Relaxed point defects in KGaSb4 (Pnma)

Each is one defect in a periodic cell, named by the atoms that it adds and removes. Nearby atoms may have rearranged, and its site needn't be the most stable one. Unless it was free, the lattice is the bulk crystal's, which may come from another functional.

One interstitial Ga atom (Ga13K12Sb48, charge -1), relaxed in r2SCAN+rVV10:
73
Lattice="10.3837 0 0 0 12.6552 0 0 0 17.7743" pbc="T T T"
Sb 4.867 3.141 0.935
Sb 4.805 7.336 0.897
K 1.889 5.145 1.046
Sb 4.893 11.569 0.963
K 1.96 9.503 1.08
K 1.933 0.973 1.258
Sb 8.615 9.433 1.371
Sb 8.719 1.026 1.732
Sb 8.683 5.268 1.73
Ga 7.135 7.382 2.22
Ga 7.182 3.139 2.286
Ga 7.24 11.527 2.294
Ga 9.987 8.804 3.469
Sb 1.58 7.108 3.817
Sb 1.259 3.13 3.994
Sb 0.933 11.396 4.195
Sb 4.408 1.127 4.321
Sb 9.676 1.103 4.405
Sb 4.692 5.282 4.438
Sb 9.737 5.339 4.374
Sb 4.579 9.558 4.469
Sb 6.484 3.055 4.848
Sb 6.572 7.434 4.835
Sb 6.527 11.613 4.863
Sb 9.192 9.897 5.616
Ga 1.938 7.419 6.437
Ga 1.991 3.193 6.543
Ga 1.937 11.668 6.633
Sb 3.545 1.089 7.025
Sb 3.518 5.328 7.047
Sb 3.433 9.517 7.082
K 7.174 5.267 7.63
K 7.154 1.064 7.689
Sb 9.992 7.508 7.765
K 6.804 9.499 7.921
Sb 10.121 3.173 7.99
Sb 10.117 11.742 8.144
Sb 0.365 5.346 9.715
Sb 0.34 9.455 9.75
Sb 0.457 1.217 9.967
K 3.348 3.235 9.98
K 3.298 7.39 10.032
K 3.29 11.63 10.036
Sb 6.933 3.179 10.607
Sb 6.915 7.348 10.676
Sb 6.96 11.627 10.667
Ga 8.511 5.26 11.138
Ga 8.488 1.104 11.197
Ga 8.458 9.469 11.162
Sb 4.021 1.059 12.882
Sb 3.969 5.274 12.878
Sb 4.001 9.51 12.883
Sb 0.718 3.122 13.323
Sb 5.916 3.162 13.267
Sb 0.702 7.346 13.285
Sb 5.881 7.353 13.319
Sb 0.655 11.609 13.312
Sb 5.93 11.578 13.316
Sb 9.19 5.252 13.708
Sb 9.169 9.484 13.717
Sb 9.138 1.099 13.771
Ga 3.287 1.036 15.443
Ga 3.241 5.237 15.437
Ga 3.221 9.482 15.43
Sb 1.698 7.355 15.941
Sb 1.711 11.608 15.95
Sb 1.727 3.114 15.983
K 8.405 7.322 16.437
K 8.434 11.608 16.477
K 8.484 3.164 16.598
Sb 5.512 5.234 16.846
Sb 5.532 1.023 16.885
Sb 5.475 9.462 16.853

One interstitial Ga atom (Ga13K12Sb48, charge -3), relaxed in r2SCAN+rVV10:
73
Lattice="10.3837 0 0 0 12.6552 0 0 0 17.7743" pbc="T T T"
Sb 4.836 11.702 0.798
Sb 4.87 3.103 0.885
Sb 4.794 7.419 1.012
K 1.937 5.246 1.228
K 1.835 9.479 1.205
K 1.941 1.057 1.279
Sb 8.712 1.089 1.776
Sb 8.703 5.31 1.808
Sb 8.628 9.53 1.78
Ga 7.147 3.183 2.294
Ga 7.129 7.397 2.336
Ga 7.107 11.666 2.295
Ga 4.075 11.24 3.39
Sb 1.185 3.189 4.026
Sb 1.198 7.316 4.038
Sb 1.186 11.591 4.032
Sb 3.953 8.72 4.298
Sb 4.617 1.165 4.423
Sb 9.651 9.482 4.441
Sb 9.577 1.128 4.489
Sb 4.707 5.286 4.494
Sb 9.414 5.167 4.559
Sb 6.408 11.593 4.835
Sb 6.815 3.293 4.917
Sb 6.582 7.421 4.918
Ga 1.984 3.15 6.534
Ga 1.987 11.553 6.544
Ga 1.862 7.32 6.594
Sb 3.508 1.028 7.051
Sb 3.505 5.269 7.092
Sb 3.478 9.408 7.058
K 7.123 1.051 7.591
K 7.093 5.298 7.716
K 7.078 9.545 7.652
Sb 10.082 3.178 7.968
Sb 9.984 7.36 8.027
Sb 10.08 11.587 7.973
Sb 0.358 1.051 9.798
Sb 0.346 5.264 9.842
Sb 0.355 9.471 9.82
K 3.319 3.188 9.983
K 3.311 7.376 10.037
K 3.315 11.595 9.989
Sb 6.904 3.157 10.559
Sb 6.943 11.606 10.639
Sb 6.924 7.387 10.667
Ga 8.451 1.089 11.175
Ga 8.425 5.235 11.187
Ga 8.465 9.493 11.214
Sb 3.978 1.125 12.822
Sb 3.999 5.289 12.922
Sb 3.964 9.513 12.892
Sb 5.894 7.392 13.327
Sb 5.861 11.626 13.272
Sb 0.664 3.19 13.372
Sb 5.932 3.155 13.351
Sb 0.646 7.373 13.364
Sb 0.723 11.614 13.379
Sb 9.155 1.079 13.76
Sb 9.094 5.297 13.778
Sb 9.163 9.548 13.79
Ga 3.337 1.12 15.413
Ga 3.28 5.28 15.486
Ga 3.269 9.499 15.472
Sb 1.742 3.172 16
Sb 1.718 7.39 16.001
Sb 1.8 11.657 16.03
Sb 5.712 1.48 16.477
K 8.469 7.407 16.647
K 8.415 11.668 16.641
K 8.619 3.269 16.686
Sb 5.509 5.27 16.945
Sb 5.503 9.444 16.927

One interstitial Sb atom (Ga12K12Sb49, charge +1), loosely relaxed in r2SCAN+rVV10:
73
Lattice="10.3837 0 0 0 12.6552 0 0 0 17.7743" pbc="T T T"
K 1.132 9.491 0.599
K 1.713 1.074 1.041
K 1.695 5.247 1.023
Sb 4.594 7.422 1.109
Sb 4.616 11.57 1.088
Sb 4.587 3.215 1.332
Sb 8.494 1.063 1.708
Sb 8.531 5.276 1.688
Sb 8.4 9.474 1.702
Ga 6.978 7.348 2.329
Ga 6.982 11.605 2.33
Ga 7.04 3.18 2.374
Sb 3.504 9.509 2.814
Sb 1.132 3.127 3.94
Sb 1.273 7.388 3.857
Sb 1.081 11.632 3.905
Sb 9.68 5.293 4.304
Sb 9.644 9.465 4.287
Sb 9.513 1.102 4.377
Sb 4.722 1.041 4.535
Sb 4.588 5.293 4.499
Sb 6.561 3.18 4.994
Sb 6.716 7.154 4.976
Sb 6.827 11.75 4.993
Sb 5.092 9.5 5.071
Ga 1.931 11.636 6.442
Ga 1.954 3.162 6.474
Ga 1.945 7.37 6.451
Sb 3.472 1.049 7.075
Sb 3.455 5.285 7.087
Sb 3.338 9.507 7.243
K 7.095 1.079 7.823
K 7.101 5.247 7.837
Sb 10.094 3.147 7.926
Sb 10.07 7.377 7.879
K 7.233 9.482 7.87
Sb 10.092 11.626 7.933
Sb 0.395 5.284 9.714
Sb 0.398 9.474 9.718
Sb 0.408 1.055 9.769
K 3.339 3.164 10.058
K 3.342 7.366 10.133
K 3.339 11.638 10.128
Sb 6.97 3.163 10.592
Sb 6.963 7.399 10.679
Sb 6.97 11.581 10.677
Ga 8.5 1.055 11.139
Ga 8.507 5.274 11.125
Ga 8.54 9.486 11.192
Sb 4.168 1.105 12.931
Sb 4.128 5.239 12.907
Sb 4.061 9.527 12.932
Sb 0.677 3.151 13.233
Sb 0.811 7.326 13.222
Sb 0.782 11.634 13.24
Sb 6.11 3.161 13.276
Sb 5.959 7.383 13.335
Sb 6.005 11.571 13.344
Sb 9.186 1.055 13.698
Sb 9.215 5.319 13.678
Sb 9.34 9.493 13.728
Ga 3.335 1.173 15.443
Ga 3.336 5.166 15.432
Ga 3.274 9.5 15.461
Sb 1.675 3.169 15.873
Sb 1.811 7.301 15.875
Sb 1.806 11.689 15.885
K 8.673 3.175 16.502
K 8.236 7.324 16.45
K 8.253 11.67 16.47
Sb 5.49 1.647 16.929
Sb 5.523 4.657 16.851
Sb 5.419 9.496 17.042

One interstitial Sb atom (Ga12K12Sb49, charge +3), loosely relaxed in r2SCAN+rVV10:
73
Lattice="10.3837 0 0 0 12.6552 0 0 0 17.7743" pbc="T T T"
Sb 9.849 11.603 0.316
Sb 4.937 3.228 0.875
Sb 4.932 7.304 0.886
Sb 4.865 11.596 0.885
K 1.986 5.268 1.2
K 2.111 1.136 1.321
K 2.103 9.399 1.288
Sb 8.838 5.272 1.806
Sb 8.667 1.012 2.047
Sb 8.654 9.533 2.039
Ga 7.171 3.305 2.294
Ga 7.172 7.241 2.287
Ga 7.039 11.603 2.386
Sb 1.325 7.339 4.039
Sb 1.315 3.19 4.062
Sb 1.399 11.57 4.051
Sb 4.63 5.289 4.431
Sb 4.492 1.103 4.459
Sb 9.767 5.295 4.503
Sb 4.484 9.495 4.465
Sb 9.906 1.036 4.612
Sb 9.9 9.512 4.6
Sb 6.503 3.092 4.857
Sb 6.491 7.43 4.86
Sb 6.335 11.601 4.933
Ga 2.052 3.187 6.614
Ga 2.05 7.357 6.603
Ga 2.071 11.601 6.624
Sb 3.575 1.082 7.143
Sb 3.624 5.279 7.098
Sb 3.572 9.467 7.147
K 7.157 5.27 7.745
K 7.161 1.062 7.766
K 7.156 9.488 7.761
Sb 10.119 3.197 7.947
Sb 10.105 7.353 7.914
Sb 10.115 11.613 7.908
Sb 0.262 9.479 9.748
Sb 0.267 1.06 9.776
Sb 0.228 5.286 9.838
K 3.209 3.207 10.036
K 3.215 11.604 10.035
K 3.21 7.35 10.051
Sb 6.847 11.602 10.639
Sb 6.805 3.16 10.691
Sb 6.798 7.398 10.705
Ga 8.371 1.07 11.175
Ga 8.322 5.281 11.233
Ga 8.375 9.488 11.171
Sb 3.686 1.123 12.885
Sb 3.861 5.268 12.9
Sb 3.664 9.475 12.902
Sb 5.531 11.599 13.153
Sb 5.731 3.101 13.324
Sb 0.724 7.286 13.327
Sb 5.696 7.414 13.332
Sb 0.673 3.221 13.36
Sb 0.638 11.597 13.368
Sb 9.161 1.146 13.693
Sb 9.224 9.404 13.668
Sb 9.1 5.305 13.769
Ga 3.158 1.157 15.513
Ga 3.199 5.261 15.478
Ga 3.154 9.383 15.527
K 7.717 11.581 15.664
Sb 1.605 7.32 16.04
Sb 1.717 11.599 16.011
Sb 1.603 3.21 16.056
K 8.447 3.097 16.615
K 8.452 7.46 16.608
Sb 5.559 5.27 16.744
Sb 5.464 1.092 16.849
Sb 5.46 9.436 16.855

One interstitial Sb atom (Ga12K12Sb49, charge -1), loosely relaxed in r2SCAN+rVV10:
73
Lattice="10.3837 0 0 0 12.6552 0 0 0 17.7743" pbc="T T T"
K 1.257 9.509 0.694
Sb 4.798 3.2 0.909
Sb 4.664 7.362 0.952
K 1.777 1.123 1.144
Sb 4.596 11.622 1.056
K 1.802 5.238 1.155
Sb 8.611 5.336 1.747
Sb 8.566 1.038 1.773
Sb 8.434 9.521 1.773
Ga 7.099 3.203 2.279
Ga 6.984 7.378 2.313
Ga 6.951 11.634 2.35
Sb 3.406 9.434 3.073
Sb 1.301 7.418 3.896
Sb 1.256 11.557 3.905
Sb 1.005 3.166 3.997
Sb 9.572 5.31 4.435
Sb 4.559 5.367 4.437
Sb 9.663 9.526 4.358
Sb 4.685 1.116 4.483
Sb 9.456 1.064 4.489
Sb 6.595 3.224 4.891
Sb 6.709 7.185 4.967
Sb 6.815 11.872 5.011
Sb 5.101 9.57 5.126
Ga 1.942 3.179 6.475
Ga 1.978 7.401 6.476
Ga 1.991 11.617 6.471
Sb 3.487 1.084 7.059
Sb 3.476 5.285 7.06
Sb 3.389 9.507 7.34
K 7.087 1.161 7.796
K 7.091 5.239 7.797
K 7.245 9.52 7.837
Sb 10.068 3.184 7.919
Sb 10.064 7.388 7.874
Sb 10.093 11.66 7.895
Sb 0.341 5.3 9.74
Sb 0.33 9.505 9.721
Sb 0.351 1.085 9.765
K 3.288 3.189 10.018
K 3.264 7.373 10.125
K 3.266 11.666 10.121
Sb 6.903 3.176 10.658
Sb 6.905 7.389 10.667
Sb 6.913 11.621 10.666
Ga 8.461 1.08 11.163
Ga 8.459 5.277 11.158
Ga 8.456 9.502 11.162
Sb 4.034 1.109 12.915
Sb 4.034 5.265 12.886
Sb 4.001 9.523 12.927
Sb 0.724 7.361 13.243
Sb 0.718 11.616 13.246
Sb 0.72 3.159 13.307
Sb 5.967 3.163 13.346
Sb 5.907 7.378 13.324
Sb 5.915 11.604 13.326
Sb 9.186 1.082 13.717
Sb 9.193 5.296 13.712
Sb 9.223 9.513 13.702
Ga 3.323 5.257 15.445
Ga 3.329 1.097 15.475
Ga 3.239 9.514 15.474
Sb 1.729 7.346 15.893
Sb 1.714 11.67 15.894
Sb 1.744 3.179 15.96
K 8.364 7.412 16.519
K 8.376 11.633 16.522
K 8.495 3.174 16.581
Sb 5.574 5.234 16.839
Sb 5.558 1.109 16.9
Sb 5.417 9.549 17.015

One interstitial Sb atom (Ga12K12Sb49, charge -3), relaxed in r2SCAN+rVV10:
73
Lattice="10.3837 0 0 0 12.6552 0 0 0 17.7743" pbc="T T T"
Sb 4.671 3.008 1.109
Sb 4.665 7.526 1.106
K 1.51 1.455 1.184
K 1.906 5.27 1.199
K 1.536 9.107 1.196
Sb 3.654 11.634 1.224
Sb 8.589 1.105 1.838
Sb 8.537 5.274 1.834
Sb 8.597 9.443 1.834
Ga 7.122 11.598 2.111
Ga 6.997 3.158 2.375
Ga 6.992 7.389 2.368
Sb 1.199 11.6 3.994
Sb 1.188 3.215 4.117
Sb 1.17 7.284 4.106
Sb 4.336 1.162 4.426
Sb 4.289 9.443 4.372
Sb 9.67 1.093 4.485
Sb 9.553 5.28 4.509
Sb 9.694 9.483 4.469
Sb 4.51 5.28 4.599
Sb 6.173 11.58 4.595
Sb 6.362 7.428 4.939
Sb 6.396 3.115 4.957
Ga 1.925 11.599 6.576
Ga 1.923 3.175 6.675
Ga 1.91 7.371 6.661
Sb 3.468 1.046 7.149
Sb 3.461 9.494 7.122
Sb 3.464 5.279 7.24
K 7.102 0.966 7.617
K 7.094 9.557 7.625
K 7.108 5.274 7.665
Sb 10.013 3.148 8.008
Sb 9.994 7.386 7.99
Sb 10.046 11.596 7.998
Sb 0.258 5.274 9.818
Sb 0.314 0.995 9.88
Sb 0.306 9.516 9.869
K 3.253 11.585 10.048
K 3.197 3.165 10.132
K 3.194 7.37 10.149
Sb 6.821 3.138 10.495
Sb 6.809 7.396 10.519
Sb 6.852 11.585 10.64
Ga 8.301 5.271 11.103
Ga 8.366 1.063 11.165
Ga 8.375 9.457 11.185
Sb 3.895 1.062 12.915
Sb 3.872 9.503 12.928
Sb 0.73 11.578 12.935
Sb 4.055 5.246 13.008
Sb 5.941 3.061 13.248
Sb 0.579 3.204 13.304
Sb 0.619 7.317 13.306
Sb 5.911 7.4 13.262
Sb 5.797 11.58 13.284
Sb 9.204 0.994 13.704
Sb 8.981 5.313 13.694
Sb 9.238 9.569 13.705
Ga 3.321 1.125 15.523
Ga 3.326 9.431 15.533
Ga 3.33 5.252 15.561
Sb 1.682 3.194 15.926
Sb 1.716 7.341 15.935
Sb 5.65 1.847 16.526
Sb 2.132 11.608 16.478
K 8.631 3.315 16.601
K 8.637 7.278 16.595
Sb 5.66 8.796 16.588
K 9.098 11.614 16.601
Sb 5.405 5.244 17.236
Sb 5.922 11.606 17.477

One interstitial Sb atom (Ga12K12Sb49, charge +2, atomic moments summing to 0.5 μB), relaxed in r2SCAN+rVV10:
73
Lattice="10.3837 0 0 0 12.6552 0 0 0 17.7743" pbc="T T T"
Sb 9.962 11.605 0.337
Sb 4.915 3.24 0.887
Sb 4.91 7.296 0.884
Sb 4.894 11.59 0.908
K 1.96 5.264 1.206
K 2.135 1.13 1.337
K 2.125 9.404 1.318
Sb 8.808 5.274 1.786
Sb 8.68 1.053 1.977
Sb 8.677 9.485 1.961
Ga 7.15 3.299 2.306
Ga 7.142 7.244 2.302
Ga 7.109 11.594 2.369
Sb 1.304 3.191 4.073
Sb 1.319 7.332 4.057
Sb 1.37 11.579 4.056
Sb 4.51 1.092 4.467
Sb 4.58 5.282 4.481
Sb 9.747 5.293 4.479
Sb 4.499 9.501 4.475
Sb 9.867 1.051 4.575
Sb 9.871 9.503 4.557
Sb 6.487 3.115 4.871
Sb 6.47 7.402 4.869
Sb 6.377 11.597 4.918
Ga 2.014 3.191 6.632
Ga 2.013 7.358 6.625
Ga 2.026 11.597 6.629
Sb 3.543 1.074 7.135
Sb 3.584 5.277 7.146
Sb 3.546 9.472 7.147
K 7.142 5.27 7.747
K 7.141 1.06 7.757
K 7.14 9.488 7.75
Sb 10.071 7.358 7.939
Sb 10.074 11.611 7.915
Sb 10.082 3.199 7.961
Sb 0.266 1.054 9.778
Sb 0.255 5.286 9.846
Sb 0.264 9.49 9.76
K 3.207 3.193 10.047
K 3.215 11.611 10.039
K 3.208 7.365 10.061
Sb 6.839 11.6 10.645
Sb 6.811 3.164 10.683
Sb 6.803 7.392 10.69
Ga 8.369 1.068 11.166
Ga 8.341 5.281 11.22
Ga 8.372 9.484 11.164
Sb 3.738 1.127 12.891
Sb 3.883 5.273 12.901
Sb 3.716 9.47 12.893
Sb 5.578 11.595 13.185
Sb 5.765 3.112 13.326
Sb 0.707 7.294 13.34
Sb 5.735 7.405 13.329
Sb 0.649 11.598 13.291
Sb 0.666 3.218 13.358
Sb 9.164 1.128 13.684
Sb 9.215 9.43 13.665
Sb 9.087 5.302 13.768
Ga 3.172 1.151 15.504
Ga 3.206 5.266 15.476
Ga 3.172 9.396 15.506
K 7.756 11.59 15.745
Sb 1.719 11.599 15.943
Sb 1.617 3.206 16.048
Sb 1.624 7.333 16.04
K 8.453 3.088 16.605
K 8.461 7.466 16.604
Sb 5.563 5.266 16.748
Sb 5.459 1.094 16.866
Sb 5.462 9.434 16.86

One interstitial Sb atom (Ga12K12Sb49, charge -2, atomic moments summing to 0.4 μB), relaxed in r2SCAN+rVV10:
73
Lattice="10.3837 0 0 0 12.6552 0 0 0 17.7743" pbc="T T T"
Sb 4.744 3.059 0.98
Sb 4.758 7.501 0.956
K 1.513 1.52 1.187
K 1.953 5.271 1.194
K 1.536 9.02 1.196
Sb 3.502 11.61 1.311
Sb 8.579 5.278 1.832
Sb 8.612 1.112 1.871
Sb 8.632 9.447 1.877
Ga 7.021 7.385 2.344
Ga 7.197 11.599 2.273
Ga 7.016 3.172 2.356
Sb 1.174 11.602 4.01
Sb 1.181 3.227 4.132
Sb 1.191 7.279 4.122
Sb 4.308 1.149 4.417
Sb 4.285 9.448 4.396
Sb 9.669 1.112 4.517
Sb 9.564 5.289 4.516
Sb 9.712 9.463 4.512
Sb 4.466 5.283 4.58
Sb 6.149 11.587 4.696
Sb 6.35 3.116 4.918
Sb 6.335 7.419 4.9
Ga 1.911 11.602 6.59
Ga 1.904 3.187 6.689
Ga 1.898 7.362 6.681
Sb 3.449 1.057 7.138
Sb 3.443 9.49 7.127
Sb 3.466 5.277 7.239
K 7.083 0.994 7.642
K 7.079 9.542 7.636
K 7.096 5.269 7.66
Sb 9.999 3.153 8.025
Sb 9.983 7.383 8.002
Sb 10.032 11.6 8.009
Sb 0.266 5.275 9.823
Sb 0.309 0.997 9.887
Sb 0.302 9.519 9.87
K 3.255 11.6 10.03
K 3.206 3.147 10.1
K 3.207 7.389 10.107
Sb 6.841 3.137 10.529
Sb 6.838 7.394 10.528
Sb 6.859 11.591 10.657
Ga 8.324 5.27 11.129
Ga 8.378 1.059 11.2
Ga 8.382 9.468 11.204
Sb 3.87 1.047 12.895
Sb 3.976 5.243 12.917
Sb 3.83 9.524 12.889
Sb 0.746 11.575 12.936
Sb 5.881 3.088 13.222
Sb 5.837 7.387 13.206
Sb 0.613 3.195 13.304
Sb 0.647 7.335 13.298
Sb 5.779 11.572 13.285
Sb 9.239 0.987 13.724
Sb 9.034 5.313 13.706
Sb 9.252 9.57 13.715
Ga 3.302 1.085 15.501
Ga 3.324 5.263 15.486
Ga 3.308 9.464 15.498
Sb 1.717 3.194 15.927
Sb 1.74 7.347 15.926
Sb 5.7 1.627 16.514
Sb 5.715 8.949 16.499
Sb 2.092 11.6 16.497
K 8.632 3.29 16.585
K 8.649 7.285 16.611
K 9.022 11.601 16.611
Sb 5.48 5.262 17.06
Sb 5.859 11.597 17.734

K in place of one Ga atom (Ga11K13Sb48, charge +2), relaxed in r2SCAN+rVV10:
72
Lattice="10.3837 0 0 0 12.6552 0 0 0 17.7743" pbc="T T T"
Sb 4.923 3.126 0.83
Sb 4.896 11.673 0.783
Sb 4.872 7.399 1.035
K 1.933 1.066 1.226
K 2.023 5.296 1.432
K 1.971 9.463 1.365
Sb 8.705 1.069 1.803
Sb 8.707 5.291 1.85
Sb 8.684 9.512 1.856
Ga 7.159 3.173 2.308
Ga 7.127 11.634 2.283
Ga 7.177 7.393 2.394
Sb 1.196 11.609 4.049
Sb 1.197 3.156 4.08
Sb 1.159 7.399 4.082
Sb 4.429 1.102 4.43
Sb 9.673 1.078 4.474
Sb 4.498 5.322 4.478
Sb 9.67 5.29 4.515
Sb 4.485 9.511 4.455
Sb 9.663 9.549 4.514
Sb 6.363 3.151 4.836
Sb 6.345 11.638 4.817
Sb 6.403 7.397 4.926
Ga 1.958 3.172 6.61
Ga 1.962 7.401 6.595
Ga 1.965 11.611 6.576
Sb 3.5 1.058 7.117
Sb 3.483 5.284 7.13
Sb 3.493 9.503 7.115
K 7.092 1.078 7.636
K 7.119 5.224 7.609
K 7.103 9.587 7.644
Sb 10.082 3.159 8.049
Sb 10.049 7.38 7.952
Sb 10.053 11.673 7.961
Sb 0.419 1.038 9.845
Sb 0.363 5.312 9.819
Sb 0.238 9.518 9.757
K 3.339 3.16 9.988
K 3.216 11.496 9.953
K 3.212 7.37 10.062
Sb 6.76 7.369 10.43
Sb 7.041 3.165 10.61
Sb 6.87 11.779 10.897
Ga 8.423 5.377 11.08
Ga 8.356 9.338 11.127
Ga 8.6 1.115 11.304
Sb 4.714 0.793 12.402
Sb 4.117 5.095 12.842
Sb 4.065 9.452 12.874
Sb 5.952 7.261 13.146
Sb 6.177 3.045 13.325
Sb 0.558 7.336 13.312
Sb 0.664 11.419 13.328
Sb 0.528 3.411 13.367
Sb 6.11 11.306 13.636
Sb 8.864 5.417 13.705
Sb 9.015 9.456 13.691
Sb 9.274 1.087 13.891
K 2.577 1.109 15.051
Ga 3.515 5.264 15.391
Ga 3.405 9.371 15.416
Sb 1.567 7.266 16
Sb 1.318 10.766 16.042
Sb 1.301 4.085 16.061
Sb 5.533 1.092 16.689
K 8.396 3.183 16.696
K 8.569 7.427 16.732
K 8.398 11.6 16.708
Sb 5.57 9.419 16.915
Sb 5.617 5.364 16.954

K in place of one Ga atom (Ga11K13Sb48, charge -2), relaxed in r2SCAN+rVV10:
72
Lattice="10.3837 0 0 0 12.6552 0 0 0 17.7743" pbc="T T T"
Sb 4.868 7.376 0.913
Sb 4.859 3.235 1.029
Sb 4.923 11.684 0.975
K 1.78 0.993 1.113
K 1.858 5.232 1.153
K 2.001 9.446 1.259
Sb 8.579 1.102 1.776
Sb 8.666 5.33 1.787
Sb 8.71 9.51 1.778
Ga 7.14 7.437 2.313
Ga 7.15 3.243 2.421
Ga 7.19 11.594 2.395
Sb 1.198 3.121 4.009
Sb 1.312 7.348 3.991
Sb 1.207 11.636 4.002
Sb 9.735 5.31 4.413
Sb 9.769 9.474 4.416
Sb 4.633 1.081 4.474
Sb 4.56 5.282 4.481
Sb 4.54 9.539 4.469
Sb 9.672 1.079 4.562
Sb 6.439 7.395 4.878
Sb 6.502 3.188 4.995
Sb 6.488 11.566 4.963
Ga 1.975 3.192 6.541
Ga 1.977 11.604 6.533
Ga 1.977 7.387 6.553
Sb 3.5 1.067 7.078
Sb 3.512 5.302 7.111
Sb 3.503 9.489 7.105
K 7.134 1.056 7.742
K 7.131 5.293 7.749
K 7.128 9.454 7.739
Sb 10.08 3.176 7.937
Sb 10.06 7.372 7.884
Sb 10.059 11.61 7.878
Sb 0.352 1.033 9.741
Sb 0.322 9.474 9.715
Sb 0.318 5.309 9.778
K 3.321 3.259 9.906
K 3.333 11.539 9.923
K 3.231 7.398 10.1
Sb 6.938 3.155 10.6
Sb 6.956 11.578 10.575
Sb 6.831 7.36 10.666
Ga 8.436 9.435 11.122
Ga 8.471 1.051 11.183
Ga 8.426 5.274 11.189
Sb 3.766 1.103 12.443
Sb 3.92 5.259 12.877
Sb 3.83 9.51 12.925
Sb 5.694 11.679 13.113
Sb 5.721 3.027 13.173
Sb 5.801 7.369 13.337
Sb 0.685 7.345 13.371
Sb 0.79 3.128 13.46
Sb 0.723 11.573 13.498
Sb 9.149 9.49 13.646
Sb 9.196 1.082 13.734
Sb 9.147 5.267 13.728
Ga 3.265 5.131 15.471
Ga 3.089 9.473 15.53
K 3.606 0.335 15.573
Sb 1.778 7.247 16.007
Sb 1.747 3.093 16.105
Sb 1.105 11.093 16.261
K 8.22 11.524 16.362
K 8.542 7.487 16.542
K 8.716 3.3 16.585
Sb 5.568 5.25 16.872
Sb 5.433 9.529 16.872
Sb 6.131 1.208 17.307

K in place of one Ga atom (Ga11K13Sb48, charge +3, atomic moments summing to 0.5 μB), relaxed in r2SCAN+rVV10:
72
Lattice="10.3837 0 0 0 12.6552 0 0 0 17.7743" pbc="T T T"
Sb 4.925 11.616 0.825
Sb 4.924 3.139 0.86
Sb 4.874 7.38 1.002
K 1.913 1.048 1.176
K 2.005 5.303 1.45
K 1.96 9.447 1.365
Sb 8.693 1.069 1.841
Sb 8.69 5.293 1.868
Sb 8.67 9.496 1.869
Ga 7.157 11.626 2.347
Ga 7.172 3.171 2.362
Ga 7.151 7.39 2.404
Sb 1.172 11.606 4.045
Sb 1.19 3.149 4.076
Sb 1.128 7.393 4.091
Sb 4.402 1.095 4.415
Sb 4.46 9.52 4.438
Sb 9.67 1.081 4.505
Sb 4.468 5.333 4.46
Sb 9.657 5.274 4.535
Sb 9.641 9.546 4.531
Sb 6.319 11.639 4.846
Sb 6.317 3.155 4.852
Sb 6.368 7.406 4.925
Ga 1.948 3.17 6.606
Ga 1.932 7.402 6.601
Ga 1.933 11.61 6.572
Sb 3.481 1.049 7.103
Sb 3.467 5.292 7.113
Sb 3.468 9.503 7.092
K 7.078 1.094 7.627
K 7.109 5.245 7.604
K 7.082 9.589 7.659
Sb 10.025 7.396 7.964
Sb 10.035 11.698 7.985
Sb 10.077 3.167 8.06
Sb 0.37 5.328 9.818
Sb 0.23 9.538 9.767
Sb 0.455 1.06 9.856
K 3.343 3.194 9.925
K 3.196 11.462 9.909
K 3.204 7.374 10.027
Sb 6.748 7.375 10.45
Sb 7.084 3.18 10.585
Sb 6.887 11.821 10.887
Ga 8.442 5.396 11.092
Ga 8.396 9.266 11.188
Ga 8.643 1.139 11.319
Sb 4.798 0.78 12.162
Sb 4.101 5.077 12.813
Sb 3.996 9.42 12.846
Sb 5.916 7.258 13.155
Sb 6.173 3.034 13.283
Sb 0.566 7.329 13.339
Sb 0.498 3.416 13.399
Sb 0.675 11.437 13.365
Sb 6.013 11.295 13.608
Sb 8.843 5.427 13.728
Sb 9.035 9.461 13.744
Sb 9.256 1.087 13.92
K 2.776 1.171 14.824
Ga 3.53 5.243 15.366
Ga 3.399 9.38 15.409
Sb 1.61 7.227 16.014
Sb 1.346 4.034 16.084
Sb 1.421 10.906 16.073
K 8.432 3.198 16.72
K 8.45 11.568 16.727
Sb 5.539 1.064 16.819
K 8.599 7.409 16.758
Sb 5.636 5.339 16.928
Sb 5.59 9.401 16.885

K in place of one Ga atom (Ga11K13Sb48, charge +1, atomic moments summing to 0.5 μB), relaxed in r2SCAN+rVV10:
72
Lattice="10.3837 0 0 0 12.6552 0 0 0 17.7743" pbc="T T T"
Sb 4.897 3.094 0.738
Sb 4.903 11.652 0.735
Sb 4.859 7.383 1.003
K 2.003 5.275 1.417
K 1.986 9.445 1.411
K 2.018 1.03 1.513
Sb 8.732 1.048 1.745
Sb 8.698 5.265 1.817
Sb 8.694 9.484 1.829
Ga 7.143 3.134 2.234
Ga 7.139 11.617 2.237
Ga 7.167 7.373 2.355
Sb 1.179 3.159 4.112
Sb 1.137 7.362 4.103
Sb 1.174 11.565 4.107
Sb 4.452 1.074 4.42
Sb 9.657 1.06 4.444
Sb 4.507 5.298 4.437
Sb 4.5 9.491 4.434
Sb 9.627 5.267 4.505
Sb 9.631 9.51 4.512
Sb 6.381 3.131 4.781
Sb 6.374 11.614 4.784
Sb 6.415 7.368 4.895
Ga 1.972 3.156 6.63
Ga 1.982 7.374 6.61
Ga 1.975 11.605 6.622
Sb 3.529 1.053 7.1
Sb 3.525 5.255 7.098
Sb 3.518 9.498 7.098
K 7.144 1.049 7.605
K 7.153 5.203 7.614
K 7.156 9.552 7.612
Sb 10.113 7.371 8.021
Sb 10.115 11.634 8.047
Sb 10.121 3.143 8.068
Sb 0.383 9.49 9.837
Sb 0.467 1.047 9.886
Sb 0.393 5.273 9.868
K 3.408 3.126 10.04
K 3.298 7.374 10.002
K 3.407 11.627 10.042
Sb 6.871 7.397 10.42
Sb 7.012 3.104 10.625
Sb 6.991 11.666 10.623
Ga 8.408 5.323 11.08
Ga 8.414 9.465 11.082
Ga 8.582 1.047 11.276
Sb 4.118 5.264 12.795
Sb 4.07 9.474 12.802
Sb 4.073 1.064 13.014
Sb 6.035 7.35 13.126
Sb 6.004 3.108 13.28
Sb 0.479 7.389 13.313
Sb 5.966 11.573 13.278
Sb 0.605 3.384 13.355
Sb 0.679 11.41 13.364
Sb 8.883 5.376 13.693
Sb 8.945 9.51 13.682
Sb 9.317 1.076 13.875
Ga 3.49 5.339 15.333
Ga 3.484 9.407 15.349
K 2.166 1.085 15.785
Sb 1.269 4.206 16.031
Sb 1.562 7.37 15.985
Sb 1.301 10.601 16.054
Sb 5.548 1.047 16.593
K 8.372 3.199 16.601
K 8.388 11.568 16.619
K 8.581 7.403 16.671
Sb 5.599 5.362 16.902
Sb 5.613 9.392 16.89
